Relaxed point defects in Ba3SnN (P63/mmc)

Each is one defect in a periodic cell, named by the atoms that it adds and removes. Nearby atoms may have rearranged, and its site needn't be the most stable one. Unless it was free, the lattice is the bulk crystal's, which may come from another functional.

One N vacancy (Ba36N11Sn12, net moment 4.8 μB), relaxed in r2SCAN:
59
Lattice="-11.5793 -6.6853 0 11.5793 -6.6853 0 0 0 13.4202" pbc="T T T"
N -3.86 -6.685 0
N 3.86 -6.685 0
Sn 0 -9.01 1.636
Sn -3.777 -2.18 1.636
Sn 3.777 -2.18 1.636
Ba -3.881 -8.781 1.672
Ba 3.881 -8.781 1.672
Ba -2.034 -5.656 1.672
Ba 2.034 -5.656 1.672
Ba -5.664 -5.619 1.672
Ba 5.664 -5.619 1.672
Ba -9.593 -5.539 1.932
Ba 9.593 -5.539 1.932
Ba 0 -2.293 1.932
N 0 0 3.143
N -3.86 -6.685 3.351
N 3.86 -6.685 3.351
Ba -5.667 -7.752 5.033
Ba 5.667 -7.752 5.033
Ba -2.033 -7.717 5.033
Ba 2.033 -7.717 5.033
Ba -3.88 -4.587 5.033
Ba 3.88 -4.587 5.033
Sn -7.772 -4.487 5.008
Sn 7.772 -4.487 5.008
Sn 0 -4.397 5.008
Ba 0 -11.226 5.081
Ba -1.858 -1.072 5.081
Ba 1.858 -1.072 5.081
N -3.86 -6.685 6.71
N 3.86 -6.685 6.71
N 0 0 6.71
Ba -9.722 -5.613 8.339
Ba 9.722 -5.613 8.339
Ba 0 -2.145 8.339
Sn 0 -8.974 8.412
Ba -3.88 -8.783 8.387
Ba 3.88 -8.783 8.387
Ba -2.033 -5.654 8.387
Ba 2.033 -5.654 8.387
Ba -5.667 -5.619 8.387
Ba 5.667 -5.619 8.387
Sn -3.808 -2.198 8.412
Sn 3.808 -2.198 8.412
N -3.86 -6.685 10.069
N 3.86 -6.685 10.069
N 0 0 10.277
Ba 0 -11.077 11.489
Ba -1.986 -1.147 11.489
Ba 1.986 -1.147 11.489
Ba -5.664 -7.752 11.749
Ba 5.664 -7.752 11.749
Ba -2.034 -7.715 11.749
Ba 2.034 -7.715 11.749
Ba -3.881 -4.589 11.749
Ba 3.881 -4.589 11.749
Sn -7.803 -4.505 11.784
Sn 7.803 -4.505 11.784
Sn 0 -4.361 11.784
